Relaxed structures from a DFT study of these cases:
- H2 adsorbed on a full inhibitor layer of acetylacetone (enol) (bound by Hacac → C5H7O2* + ½ H2; 3.4 per nm²) on bare TiN(100)
- the reaction C5H7O2* + H2 → Hacac + H* at a full inhibitor layer of acetylacetone (enol) (bound by Hacac → C5H7O2* + ½ H2; 3.4 per nm²) on bare TiN(100)

They can include metastable forms and reference structures, such as a clean host or a free molecule. Learned potentials proposed many of the starting structures, and made any amorphous part.

A slab (C30H44N80O12Ti80), relaxed in r2SCAN+rVV10 with the first 80 atoms held:
246
Lattice="13.3585 0 0 0 13.3585 0 0 0 27.5" pbc="T T F"
N 0 0 6
N 6.679 0 6
Ti 4.676 0.668 6
Ti 11.355 0.668 6
N 2.672 1.336 6
N 9.351 1.336 6
Ti 0.668 2.004 6
Ti 7.347 2.004 6
N 5.343 2.672 6
N 12.023 2.672 6
Ti 3.34 3.34 6
Ti 10.019 3.34 6
N 1.336 4.008 6
N 8.015 4.008 6
Ti 6.011 4.676 6
Ti 12.691 4.676 6
N 4.008 5.343 6
N 10.687 5.343 6
Ti 2.004 6.011 6
Ti 8.683 6.011 6
N 0 6.679 6
N 6.679 6.679 6
Ti 4.676 7.347 6
Ti 11.355 7.347 6
N 2.672 8.015 6
N 9.351 8.015 6
Ti 0.668 8.683 6
Ti 7.347 8.683 6
N 5.343 9.351 6
N 12.023 9.351 6
Ti 3.34 10.019 6
Ti 10.019 10.019 6
N 1.336 10.687 6
N 8.015 10.687 6
Ti 6.011 11.355 6
Ti 12.691 11.355 6
N 4.008 12.023 6
N 10.687 12.023 6
Ti 2.004 12.691 6
Ti 8.683 12.691 6
Ti 0 0 8.112
Ti 6.679 0 8.112
N 4.676 0.668 8.112
N 11.355 0.668 8.112
Ti 2.672 1.336 8.112
Ti 9.351 1.336 8.112
N 0.668 2.004 8.112
N 7.347 2.004 8.112
Ti 5.343 2.672 8.112
Ti 12.023 2.672 8.112
N 3.34 3.34 8.112
N 10.019 3.34 8.112
Ti 1.336 4.008 8.112
Ti 8.015 4.008 8.112
N 6.011 4.676 8.112
N 12.691 4.676 8.112
Ti 4.008 5.343 8.112
Ti 10.687 5.343 8.112
N 2.004 6.011 8.112
N 8.683 6.011 8.112
Ti 0 6.679 8.112
Ti 6.679 6.679 8.112
N 4.676 7.347 8.112
N 11.355 7.347 8.112
Ti 2.672 8.015 8.112
Ti 9.351 8.015 8.112
N 0.668 8.683 8.112
N 7.347 8.683 8.112
Ti 5.343 9.351 8.112
Ti 12.023 9.351 8.112
N 3.34 10.019 8.112
N 10.019 10.019 8.112
Ti 1.336 10.687 8.112
Ti 8.015 10.687 8.112
N 6.011 11.355 8.112
N 12.691 11.355 8.112
Ti 4.008 12.023 8.112
Ti 10.687 12.023 8.112
N 2.004 12.691 8.112
N 8.683 12.691 8.112
N 0 0.001 10.241
N 6.678 0 10.242
Ti 4.641 0.657 10.223
Ti 11.32 0.657 10.22
Ti 0.7 2.005 10.228
Ti 7.381 2.006 10.226
N 5.343 2.671 10.235
N 12.023 2.671 10.236
Ti 3.308 3.333 10.228
Ti 9.989 3.334 10.23
Ti 6.045 4.686 10.217
Ti 12.723 4.686 10.215
N 4.009 5.343 10.241
N 10.687 5.341 10.24
Ti 1.981 6.021 10.223
Ti 8.661 6.023 10.226
Ti 4.677 7.363 10.238
Ti 11.353 7.351 10.23
Ti 0.696 8.671 10.223
Ti 7.364 8.67 10.234
N 5.344 9.351 10.222
N 12.023 9.351 10.241
Ti 3.325 10.035 10.234
Ti 9.993 10.034 10.224
Ti 6.012 11.339 10.24
Ti 12.695 11.35 10.231
Ti 2.028 12.681 10.23
Ti 8.706 12.684 10.227
N 2.673 1.332 10.267
N 9.352 1.333 10.268
N 1.335 4.011 10.258
N 8.015 4.012 10.258
N 6.672 6.685 10.263
N 13.352 6.686 10.257
N 2.679 8.016 10.261
N 9.355 8.015 10.262
N 1.333 10.687 10.263
N 8.009 10.687 10.263
N 4.016 12.018 10.267
N 10.694 12.017 10.259
Ti 5.338 2.674 12.206
Ti 12.018 2.673 12.206
Ti 4.003 5.35 12.218
Ti 10.684 5.353 12.219
Ti 12.024 9.349 12.22
Ti 5.344 9.351 12.24
Ti 0.001 13.349 12.216
Ti 6.681 13.351 12.217
N 4.7 0.675 12.332
N 11.381 0.674 12.324
N 0.652 1.998 12.339
N 7.334 1.997 12.338
N 5.985 4.67 12.31
N 12.663 4.672 12.305
N 2.018 6.007 12.303
N 8.696 6.007 12.308
N 4.67 7.337 12.322
N 11.351 7.345 12.326
N 0.656 8.686 12.292
N 7.34 8.682 12.296
N 3.349 10.015 12.302
N 10.033 10.011 12.297
N 6.017 11.362 12.323
N 12.696 11.353 12.324
N 1.992 12.694 12.313
N 8.671 12.696 12.307
Ti 2.67 1.334 12.42
Ti 9.356 1.329 12.427
N 3.356 3.353 12.358
N 10.037 3.352 12.359
Ti 1.342 4.004 12.388
Ti 8.026 3.998 12.387
Ti 0.007 6.673 12.396
Ti 6.683 6.662 12.404
Ti 2.674 8.014 12.417
Ti 9.354 8.019 12.425
Ti 1.341 10.68 12.429
Ti 8.022 10.686 12.424
Ti 4.008 12.035 12.422
Ti 10.686 12.025 12.407
H 5.64 9.049 14.328
H 5.119 9.604 14.337
O 9.497 1.247 14.418
O 2.788 1.263 14.405
O 1.065 4.182 14.371
O 7.767 4.163 14.368
O 6.556 6.768 14.426
O 13.267 6.776 14.391
O 2.624 8.034 14.368
O 9.292 8.045 14.375
O 1.344 10.638 14.38
O 8.024 10.653 14.374
O 4.074 11.985 14.415
O 10.732 11.996 14.368
H 5.641 2.153 14.843
H 12.279 2.201 14.865
H 7.337 1.83 15.184
H 0.614 1.865 15.211
C 6.82 3.911 15.179
C 0.116 3.951 15.185
C 3.342 1.311 15.549
C 6.499 2.469 15.453
C 13.14 2.514 15.473
C 6.103 6.281 15.508
C 12.778 6.328 15.472
C 10.036 1.26 15.571
H 3.379 3.443 15.632
C 2.302 8.085 15.594
C 8.955 8.095 15.598
C 1.437 10.451 15.632
C 8.095 10.463 15.627
C 4.25 12.322 15.625
C 10.942 12.276 15.584
H 10.033 3.39 15.721
C 6.081 4.911 15.824
C 12.739 4.966 15.817
H 3.239 6.193 15.938
H 11.544 8.01 15.92
H 12.149 10.549 15.946
H 9.937 6.232 15.964
H 0.375 12.264 16.045
H 7.063 12.299 16.027
H 4.843 7.914 16.094
C 4.019 0.246 16.152
C 10.718 0.183 16.152
C 1.815 9.238 16.23
C 8.45 9.245 16.227
H 5.487 10.649 16.163
C 3.197 2.604 16.308
C 9.867 2.527 16.369
H 1.547 6.242 16.377
H 8.235 6.228 16.358
C 2.473 6.82 16.392
C 9.141 6.836 16.399
C 12.267 7.365 16.426
H 6.194 2.305 16.487
H 12.833 2.363 16.509
C 5.611 7.269 16.525
C 11.379 11.133 16.454
C 1.141 11.639 16.506
C 7.81 11.657 16.498
H 10.525 10.465 16.598
C 4.662 11.23 16.574
H 2.038 12.257 16.595
H 8.719 12.255 16.6
H 8.839 2.604 16.731
H 2.171 2.714 16.667
H 5.481 4.613 16.675
H 12.128 4.685 16.666
H 13.109 8.005 16.702
H 3.823 10.538 16.69
H 6.446 7.922 16.791
H 11.031 0.311 17.182
H 4.33 0.4 17.178
H 10.536 2.563 17.228
H 3.869 2.654 17.163
H 11.825 6.937 17.322
H 1.73 9.191 17.309
H 8.357 9.199 17.306
H 5.226 6.787 17.42
H 2.723 7.027 17.433
H 9.358 7.047 17.447
H 11.74 11.46 17.427
H 0.831 11.344 17.508
H 7.479 11.369 17.495
H 4.94 11.618 17.552

A slab (C30H44N80O12Ti80), relaxed in r2SCAN+rVV10 with the first 80 atoms held:
246
Lattice="13.3585 0 0 0 13.3585 0 0 0 27.5" pbc="T T F"
N 0 0 6
N 6.679 0 6
Ti 4.676 0.668 6
Ti 11.355 0.668 6
N 2.672 1.336 6
N 9.351 1.336 6
Ti 0.668 2.004 6
Ti 7.347 2.004 6
N 5.343 2.672 6
N 12.023 2.672 6
Ti 3.34 3.34 6
Ti 10.019 3.34 6
N 1.336 4.008 6
N 8.015 4.008 6
Ti 6.011 4.676 6
Ti 12.691 4.676 6
N 4.008 5.343 6
N 10.687 5.343 6
Ti 2.004 6.011 6
Ti 8.683 6.011 6
N 0 6.679 6
N 6.679 6.679 6
Ti 4.676 7.347 6
Ti 11.355 7.347 6
N 2.672 8.015 6
N 9.351 8.015 6
Ti 0.668 8.683 6
Ti 7.347 8.683 6
N 5.343 9.351 6
N 12.023 9.351 6
Ti 3.34 10.019 6
Ti 10.019 10.019 6
N 1.336 10.687 6
N 8.015 10.687 6
Ti 6.011 11.355 6
Ti 12.691 11.355 6
N 4.008 12.023 6
N 10.687 12.023 6
Ti 2.004 12.691 6
Ti 8.683 12.691 6
Ti 0 0 8.112
Ti 6.679 0 8.112
N 4.676 0.668 8.112
N 11.355 0.668 8.112
Ti 2.672 1.336 8.112
Ti 9.351 1.336 8.112
N 0.668 2.004 8.112
N 7.347 2.004 8.112
Ti 5.343 2.672 8.112
Ti 12.023 2.672 8.112
N 3.34 3.34 8.112
N 10.019 3.34 8.112
Ti 1.336 4.008 8.112
Ti 8.015 4.008 8.112
N 6.011 4.676 8.112
N 12.691 4.676 8.112
Ti 4.008 5.343 8.112
Ti 10.687 5.343 8.112
N 2.004 6.011 8.112
N 8.683 6.011 8.112
Ti 0 6.679 8.112
Ti 6.679 6.679 8.112
N 4.676 7.347 8.112
N 11.355 7.347 8.112
Ti 2.672 8.015 8.112
Ti 9.351 8.015 8.112
N 0.668 8.683 8.112
N 7.347 8.683 8.112
Ti 5.343 9.351 8.112
Ti 12.023 9.351 8.112
N 3.34 10.019 8.112
N 10.019 10.019 8.112
Ti 1.336 10.687 8.112
Ti 8.015 10.687 8.112
N 6.011 11.355 8.112
N 12.691 11.355 8.112
Ti 4.008 12.023 8.112
Ti 10.687 12.023 8.112
N 2.004 12.691 8.112
N 8.683 12.691 8.112
N -0.001 0.004 10.24
N 6.678 0.003 10.238
Ti 4.64 0.658 10.215
Ti 11.319 0.658 10.216
Ti 0.7 2.01 10.23
Ti 7.38 2.007 10.231
N 5.345 2.672 10.237
N 12.023 2.672 10.238
Ti 3.309 3.339 10.228
Ti 9.99 3.35 10.237
Ti 6.047 4.688 10.221
Ti 12.714 4.69 10.231
N 4.009 5.342 10.241
N 10.688 5.342 10.224
Ti 1.981 6.017 10.228
Ti 8.672 6.016 10.241
Ti 11.344 7.343 10.24
Ti 4.667 7.353 10.232
Ti 0.694 8.666 10.223
Ti 7.374 8.664 10.224
N 12.022 9.349 10.242
N 5.343 9.351 10.24
Ti 3.313 10.033 10.223
Ti 9.992 10.032 10.223
Ti 6.014 11.35 10.229
Ti 12.695 11.352 10.228
Ti 2.026 12.68 10.224
Ti 8.705 12.679 10.222
N 2.672 1.333 10.259
N 9.352 1.335 10.261
N 1.333 4.011 10.268
N 8.015 4.011 10.271
N 6.674 6.684 10.26
N 13.351 6.685 10.261
N 2.676 8.015 10.263
N 9.356 8.015 10.268
N 1.33 10.686 10.26
N 8.008 10.686 10.258
N 4.015 12.017 10.258
N 10.695 12.016 10.256
Ti 5.347 2.67 12.206
Ti 12.029 2.668 12.208
Ti 4.007 5.352 12.217
Ti 10.682 5.356 12.241
Ti 5.342 9.351 12.219
Ti 12.023 9.352 12.22
Ti 0.003 13.35 12.217
Ti 6.683 13.353 12.216
N 4.702 0.672 12.307
N 11.383 0.67 12.309
N 3.355 3.346 12.341
N 10.033 3.338 12.343
N 5.986 4.668 12.326
N 12.674 4.667 12.324
N 2.018 6.008 12.308
N 8.69 6.012 12.312
N 4.672 7.348 12.324
N 11.351 7.359 12.323
N 0.655 8.692 12.298
N 7.334 8.692 12.302
N 3.353 10.016 12.293
N 10.029 10.014 12.295
N 6.012 11.358 12.321
N 12.695 11.357 12.322
N 1.99 12.695 12.302
N 8.67 12.695 12.297
Ti 2.665 1.342 12.389
Ti 9.349 1.337 12.396
N 0.651 1.991 12.361
N 7.332 1.991 12.366
Ti 1.331 4.013 12.428
Ti 8.009 4.003 12.425
Ti 0.009 6.679 12.407
Ti 6.686 6.675 12.408
Ti 2.672 8.023 12.429
Ti 9.348 8.036 12.442
Ti 1.329 10.683 12.422
Ti 8.004 10.687 12.411
Ti 4.002 12.03 12.398
Ti 10.681 12.026 12.392
H 10.275 5.574 14.319
O 9.623 1.128 14.38
O 2.925 1.168 14.372
O 1.193 4.093 14.42
O 7.885 4.098 14.423
H 10.996 5.337 14.355
O 6.637 6.702 14.372
O 13.322 6.703 14.37
O 2.665 8.059 14.38
O 9.343 8.057 14.42
O 1.389 10.664 14.369
O 8.047 10.693 14.354
O 4.104 11.938 14.395
O 10.785 11.893 14.388
H 11.712 3.117 14.938
H 5.045 3.164 14.888
C 10.554 1.343 15.219
C 3.864 1.403 15.197
H 3.347 3.483 15.221
H 10.018 3.409 15.302
C 4.184 2.842 15.491
C 10.864 2.774 15.547
C 11.267 12.327 15.477
C 4.575 12.388 15.483
C 0.638 4.071 15.566
C 7.32 4.07 15.564
C 6.415 6.414 15.584
C 13.1 6.419 15.584
C 2.569 8.245 15.632
C 1.711 10.613 15.596
C 8.364 10.664 15.581
H 0.609 1.941 15.7
H 7.278 1.939 15.676
C 9.221 8.291 15.665
C 11.29 0.326 15.841
C 4.597 0.391 15.834
H 5.193 8.13 15.941
H 11.882 8.138 15.933
H 12.506 10.646 15.91
H 5.806 10.705 15.944
H 7.389 12.537 15.917
H 3.594 6.409 16.041
H 0.73 12.477 15.963
C 6.634 5.145 16.146
C 13.311 5.148 16.147
C 2.2 9.461 16.23
C 8.843 9.519 16.232
C 7.455 2.787 16.342
H 10.313 6.534 16.259
H 2.436 12.484 16.338
H 9.097 12.539 16.29
C 0.79 2.796 16.354
C 11.782 11.284 16.421
C 5.085 11.356 16.444
C 1.53 11.876 16.393
C 8.188 11.939 16.356
H 4.481 2.996 16.529
C 2.849 7.054 16.507
C 5.962 7.549 16.454
C 12.649 7.558 16.451
H 11.173 2.905 16.585
H 1.938 6.459 16.613
H 8.603 6.485 16.619
C 9.478 7.14 16.602
H 0.139 8.232 16.603
H 6.809 8.225 16.607
H 11.89 0.6 16.701
H 5.198 0.674 16.69
H 1.818 2.7 16.711
H 8.477 2.681 16.714
H 10.942 10.641 16.694
H 4.242 10.72 16.727
H 6.775 2.747 17.192
H 0.123 2.762 17.214
H 6.304 5.007 17.169
H 12.987 5.015 17.172
H 2.283 9.506 17.31
H 8.914 9.581 17.312
H 12.225 11.708 17.32
H 5.528 11.792 17.336
H 5.596 7.216 17.424
H 12.279 7.231 17.421
H 1.326 11.67 17.444
H 7.983 11.751 17.411
H 3.179 7.347 17.504
H 9.669 7.48 17.62

A slab (C30H42N80O12Ti80), relaxed in r2SCAN+rVV10 with the first 80 atoms held:
244
Lattice="13.3585 0 0 0 13.3585 0 0 0 27.5" pbc="T T F"
N 0 0 6
N 6.679 0 6
Ti 4.676 0.668 6
Ti 11.355 0.668 6
N 2.672 1.336 6
N 9.351 1.336 6
Ti 0.668 2.004 6
Ti 7.347 2.004 6
N 5.343 2.672 6
N 12.023 2.672 6
Ti 3.34 3.34 6
Ti 10.019 3.34 6
N 1.336 4.008 6
N 8.015 4.008 6
Ti 6.011 4.676 6
Ti 12.691 4.676 6
N 4.008 5.343 6
N 10.687 5.343 6
Ti 2.004 6.011 6
Ti 8.683 6.011 6
N 0 6.679 6
N 6.679 6.679 6
Ti 4.676 7.347 6
Ti 11.355 7.347 6
N 2.672 8.015 6
N 9.351 8.015 6
Ti 0.668 8.683 6
Ti 7.347 8.683 6
N 5.343 9.351 6
N 12.023 9.351 6
Ti 3.34 10.019 6
Ti 10.019 10.019 6
N 1.336 10.687 6
N 8.015 10.687 6
Ti 6.011 11.355 6
Ti 12.691 11.355 6
N 4.008 12.023 6
N 10.687 12.023 6
Ti 2.004 12.691 6
Ti 8.683 12.691 6
Ti 0 0 8.112
Ti 6.679 0 8.112
N 4.676 0.668 8.112
N 11.355 0.668 8.112
Ti 2.672 1.336 8.112
Ti 9.351 1.336 8.112
N 0.668 2.004 8.112
N 7.347 2.004 8.112
Ti 5.343 2.672 8.112
Ti 12.023 2.672 8.112
N 3.34 3.34 8.112
N 10.019 3.34 8.112
Ti 1.336 4.008 8.112
Ti 8.015 4.008 8.112
N 6.011 4.676 8.112
N 12.691 4.676 8.112
Ti 4.008 5.343 8.112
Ti 10.687 5.343 8.112
N 2.004 6.011 8.112
N 8.683 6.011 8.112
Ti 0 6.679 8.112
Ti 6.679 6.679 8.112
N 4.676 7.347 8.112
N 11.355 7.347 8.112
Ti 2.672 8.015 8.112
Ti 9.351 8.015 8.112
N 0.668 8.683 8.112
N 7.347 8.683 8.112
Ti 5.343 9.351 8.112
Ti 12.023 9.351 8.112
N 3.34 10.019 8.112
N 10.019 10.019 8.112
Ti 1.336 10.687 8.112
Ti 8.015 10.687 8.112
N 6.011 11.355 8.112
N 12.691 11.355 8.112
Ti 4.008 12.023 8.112
Ti 10.687 12.023 8.112
N 2.004 12.691 8.112
N 8.683 12.691 8.112
N -0.001 0.002 10.241
N 6.678 0.002 10.241
Ti 4.64 0.658 10.221
Ti 11.319 0.658 10.221
Ti 0.701 2.004 10.229
Ti 7.38 2.004 10.229
N 5.343 2.672 10.236
N 12.022 2.672 10.236
Ti 3.309 3.335 10.231
Ti 9.988 3.335 10.232
Ti 6.045 4.686 10.216
Ti 12.725 4.686 10.216
N 4.008 5.341 10.24
N 10.688 5.34 10.24
Ti 1.982 6.022 10.225
Ti 8.661 6.021 10.225
Ti 4.672 7.352 10.231
Ti 11.351 7.352 10.231
Ti 0.696 8.668 10.223
Ti 7.375 8.668 10.223
N 5.344 9.351 10.241
N 12.023 9.351 10.241
Ti 3.313 10.036 10.224
Ti 9.993 10.036 10.224
Ti 6.017 11.349 10.232
Ti 12.696 11.349 10.232
Ti 2.027 12.683 10.228
Ti 8.706 12.683 10.228
N 2.672 1.333 10.269
N 9.351 1.333 10.269
N 1.336 4.011 10.26
N 8.015 4.01 10.259
N 6.672 6.685 10.258
N 13.351 6.685 10.258
N 2.678 8.016 10.261
N 9.358 8.015 10.261
N 1.33 10.687 10.263
N 8.01 10.687 10.263
N 4.015 12.017 10.26
N 10.694 12.018 10.26
Ti 5.338 2.673 12.207
Ti 12.017 2.673 12.207
Ti 4.005 5.351 12.219
Ti 10.684 5.351 12.219
Ti 5.344 9.35 12.22
Ti 12.024 9.35 12.221
Ti 0 13.35 12.217
Ti 6.679 13.35 12.217
N 4.7 0.674 12.325
N 11.38 0.674 12.325
N 0.653 1.998 12.342
N 7.332 1.997 12.342
N 5.985 4.671 12.306
N 12.664 4.671 12.306
N 2.018 6.008 12.304
N 8.697 6.007 12.304
N 4.672 7.345 12.326
N 11.351 7.345 12.326
N 0.656 8.687 12.293
N 7.335 8.686 12.293
N 3.354 10.011 12.298
N 10.033 10.01 12.298
N 6.015 11.353 12.325
N 12.694 11.354 12.325
N 1.99 12.695 12.307
N 8.669 12.694 12.307
Ti 2.674 1.331 12.428
Ti 9.354 1.331 12.428
N 3.356 3.352 12.362
N 10.036 3.352 12.362
Ti 1.342 4.002 12.39
Ti 8.022 4.002 12.39
Ti 0.007 6.673 12.396
Ti 6.686 6.672 12.396
Ti 2.679 8.019 12.423
Ti 9.358 8.018 12.423
Ti 1.337 10.681 12.428
Ti 8.016 10.681 12.428
Ti 4.004 12.025 12.408
Ti 10.684 12.025 12.407
O 2.808 1.248 14.419
O 9.488 1.247 14.419
O 1.069 4.178 14.375
O 7.749 4.177 14.374
O 6.583 6.772 14.392
O 13.262 6.773 14.392
O 2.616 8.04 14.372
O 9.295 8.04 14.372
O 1.342 10.647 14.378
O 8.021 10.645 14.378
O 4.048 11.999 14.369
O 10.727 11.998 14.369
H 5.604 2.19 14.864
H 12.283 2.193 14.863
H 0.619 1.86 15.208
H 7.299 1.858 15.207
C 0.116 3.945 15.184
C 6.795 3.943 15.183
C 6.465 2.506 15.471
C 13.143 2.508 15.471
C 6.09 6.318 15.47
C 12.769 6.321 15.47
C 3.35 1.264 15.57
C 10.03 1.263 15.571
C 2.28 8.088 15.595
C 8.96 8.087 15.595
C 1.424 10.457 15.63
C 8.104 10.456 15.631
C 4.261 12.281 15.584
C 10.941 12.28 15.584
H 3.344 3.393 15.715
H 10.026 3.392 15.717
C 6.053 4.954 15.809
C 12.733 4.957 15.811
H 3.229 6.205 15.949
H 9.912 6.205 15.95
H 4.852 7.996 15.923
H 11.532 7.999 15.92
H 5.472 10.557 15.942
H 12.153 10.556 15.941
H 0.388 12.287 16.039
H 7.067 12.285 16.041
C 4.036 0.188 16.151
C 10.716 0.187 16.151
C 1.786 9.24 16.229
C 8.466 9.238 16.229
C 3.182 2.531 16.366
C 9.861 2.53 16.367
H 1.532 6.238 16.368
H 8.214 6.235 16.363
C 2.452 6.826 16.395
C 9.133 6.824 16.393
C 5.573 7.348 16.427
C 12.252 7.352 16.426
H 6.16 2.353 16.506
H 12.837 2.354 16.507
C 4.704 11.14 16.453
C 11.384 11.139 16.452
C 1.138 11.647 16.505
C 7.818 11.645 16.506
H 3.852 10.47 16.601
H 10.532 10.469 16.6
H 2.045 12.248 16.607
H 8.725 12.247 16.606
H 2.154 2.608 16.731
H 8.832 2.607 16.729
H 5.438 4.671 16.655
H 12.119 4.674 16.658
H 6.412 7.988 16.713
H 13.092 7.992 16.711
H 4.351 0.318 17.179
H 11.031 0.317 17.179
H 3.853 2.571 17.224
H 10.53 2.568 17.226
H 5.128 6.912 17.318
H 11.807 6.918 17.318
H 1.694 9.192 17.308
H 8.375 9.19 17.308
H 2.687 7.034 17.439
H 9.364 7.031 17.439
H 5.067 11.469 17.425
H 11.747 11.468 17.424
H 0.813 11.353 17.503
H 7.494 11.351 17.504

A slab (C25H36N80O10Ti80), relaxed in r2SCAN+rVV10 with the first 80 atoms held:
231
Lattice="13.3585 0 0 0 13.3585 0 0 0 27.5" pbc="T T F"
N 0 0 6
N 6.679 0 6
Ti 4.676 0.668 6
Ti 11.355 0.668 6
N 2.672 1.336 6
N 9.351 1.336 6
Ti 0.668 2.004 6
Ti 7.347 2.004 6
N 5.343 2.672 6
N 12.023 2.672 6
Ti 3.34 3.34 6
Ti 10.019 3.34 6
N 1.336 4.008 6
N 8.015 4.008 6
Ti 6.011 4.676 6
Ti 12.691 4.676 6
N 4.008 5.343 6
N 10.687 5.343 6
Ti 2.004 6.011 6
Ti 8.683 6.011 6
N 0 6.679 6
N 6.679 6.679 6
Ti 4.676 7.347 6
Ti 11.355 7.347 6
N 2.672 8.015 6
N 9.351 8.015 6
Ti 0.668 8.683 6
Ti 7.347 8.683 6
N 5.343 9.351 6
N 12.023 9.351 6
Ti 3.34 10.019 6
Ti 10.019 10.019 6
N 1.336 10.687 6
N 8.015 10.687 6
Ti 6.011 11.355 6
Ti 12.691 11.355 6
N 4.008 12.023 6
N 10.687 12.023 6
Ti 2.004 12.691 6
Ti 8.683 12.691 6
Ti 0 0 8.112
Ti 6.679 0 8.112
N 4.676 0.668 8.112
N 11.355 0.668 8.112
Ti 2.672 1.336 8.112
Ti 9.351 1.336 8.112
N 0.668 2.004 8.112
N 7.347 2.004 8.112
Ti 5.343 2.672 8.112
Ti 12.023 2.672 8.112
N 3.34 3.34 8.112
N 10.019 3.34 8.112
Ti 1.336 4.008 8.112
Ti 8.015 4.008 8.112
N 6.011 4.676 8.112
N 12.691 4.676 8.112
Ti 4.008 5.343 8.112
Ti 10.687 5.343 8.112
N 2.004 6.011 8.112
N 8.683 6.011 8.112
Ti 0 6.679 8.112
Ti 6.679 6.679 8.112
N 4.676 7.347 8.112
N 11.355 7.347 8.112
Ti 2.672 8.015 8.112
Ti 9.351 8.015 8.112
N 0.668 8.683 8.112
N 7.347 8.683 8.112
Ti 5.343 9.351 8.112
Ti 12.023 9.351 8.112
N 3.34 10.019 8.112
N 10.019 10.019 8.112
Ti 1.336 10.687 8.112
Ti 8.015 10.687 8.112
N 6.011 11.355 8.112
N 12.691 11.355 8.112
Ti 4.008 12.023 8.112
Ti 10.687 12.023 8.112
N 2.004 12.691 8.112
N 8.683 12.691 8.112
N 6.682 0 10.238
N 13.352 0.003 10.234
Ti 11.355 0.643 10.232
Ti 4.671 0.669 10.222
N 2.67 1.335 10.238
Ti 0.667 1.986 10.224
Ti 7.372 2.006 10.222
N 5.34 2.677 10.235
N 12.016 2.673 10.244
Ti 9.987 3.33 10.235
Ti 3.307 3.357 10.227
Ti 6.047 4.678 10.221
Ti 12.731 4.684 10.218
N 4.009 5.344 10.244
N 10.688 5.338 10.241
Ti 1.982 6.029 10.223
Ti 8.66 6.022 10.225
Ti 4.674 7.346 10.238
Ti 11.352 7.349 10.228
Ti 0.692 8.672 10.227
Ti 7.373 8.664 10.222
N 5.344 9.348 10.242
N 12.023 9.359 10.245
Ti 3.308 10.015 10.219
Ti 9.991 10.038 10.228
Ti 6.043 11.338 10.222
Ti 12.706 11.376 10.242
N 4.008 12.018 10.237
Ti 1.971 12.686 10.216
Ti 8.698 12.693 10.231
N 9.359 1.332 10.27
N 1.335 4.008 10.265
N 8.016 4.009 10.262
N 6.672 6.682 10.262
N 13.352 6.686 10.258
N 2.679 8.013 10.264
N 9.359 8.016 10.259
N 1.33 10.685 10.265
N 8.016 10.686 10.265
N 10.694 12.018 10.27
Ti 2.672 1.346 12.23
Ti 5.332 2.659 12.213
Ti 12.021 2.669 12.218
Ti 4.007 5.342 12.228
Ti 10.684 5.348 12.217
Ti 5.341 9.349 12.223
Ti 12.028 9.351 12.222
Ti 4.015 12.035 12.212
Ti 6.673 13.35 12.222
N 11.367 0.68 12.317
N 0.668 2.006 12.324
N 7.328 1.991 12.334
N 5.981 4.67 12.31
N 12.667 4.667 12.317
N 2.015 6.005 12.295
N 8.698 6.003 12.303
N 4.677 7.345 12.335
N 11.355 7.345 12.321
N 0.655 8.691 12.299
N 7.337 8.683 12.287
N 3.369 10.027 12.314
N 10.037 10.015 12.301
N 12.696 11.35 12.347
N 2.02 12.704 12.327
N 8.663 12.694 12.308
Ti 0.013 0.002 12.426
N 4.673 0.665 12.396
Ti 9.341 1.337 12.421
N 3.351 3.334 12.375
N 10.034 3.35 12.365
Ti 1.339 4.011 12.424
Ti 8.012 4.002 12.402
Ti 0.001 6.672 12.401
Ti 6.687 6.676 12.413
Ti 2.671 8.016 12.423
Ti 9.362 8.02 12.412
Ti 1.347 10.684 12.423
Ti 8.009 10.679 12.428
N 5.993 11.36 12.359
Ti 10.676 12.026 12.417
H 0.062 0.073 14.186
O 9.444 1.27 14.415
O 1.18 4.091 14.39
O 7.726 4.118 14.369
O 13.322 6.689 14.364
O 6.659 6.765 14.399
O 2.65 7.977 14.381
O 9.367 8.029 14.355
O 1.544 10.593 14.367
O 8.061 10.583 14.372
O 10.673 12.069 14.391
H 5.596 2.241 14.979
H 10.341 3.537 15.333
C 6.839 3.959 15.268
C 10.185 1.418 15.444
H 7.267 1.861 15.401
H 0.219 1.905 15.53
C 0.549 4.013 15.494
C 2.121 10.642 15.5
H 12.791 11.116 15.531
C 11.184 12.484 15.473
C 6.446 2.546 15.61
C 6.304 6.377 15.553
C 13.08 6.38 15.566
C 2.686 8.215 15.625
C 9.256 8.172 15.609
C 8.346 10.509 15.606
H 3.14 12.498 15.587
C 6.237 5.027 15.944
H 1.419 12.624 15.887
H 8.353 12.609 15.916
C 10.978 0.412 15.997
H 10.348 6.379 16.035
H 11.912 8.125 15.972
C 10.157 2.773 16.094
C 13.225 5.083 16.092
H 3.609 6.344 16.096
H 5.268 8.173 16.091
C 2.298 12.01 16.095
C 0.623 2.684 16.188
C 8.891 9.377 16.23
C 2.568 9.502 16.18
C 12.026 11.492 16.215
H 8.63 6.275 16.338
H 1.672 2.426 16.358
C 9.497 6.936 16.431
C 7.978 11.716 16.422
H 9.159 2.978 16.49
C 2.865 7.022 16.518
C 5.972 7.462 16.533
C 12.685 7.524 16.457
H 11.394 10.646 16.501
H 6.887 11.797 16.465
H 6.108 2.455 16.644
H 1.928 6.461 16.557
H 0.194 8.18 16.582
H 6.885 8.026 16.737
H 11.513 0.656 16.906
H 10.888 2.864 16.895
H 5.703 4.802 16.86
H 0.091 2.675 17.139
H 12.863 4.924 17.1
H 12.496 11.914 17.103
H 2.836 9.618 17.223
H 2.52 11.976 17.161
H 8.961 9.409 17.311
H 12.343 7.198 17.438
H 8.371 11.676 17.437
H 5.575 7.074 17.468
H 9.655 7.159 17.486
H 3.141 7.303 17.534
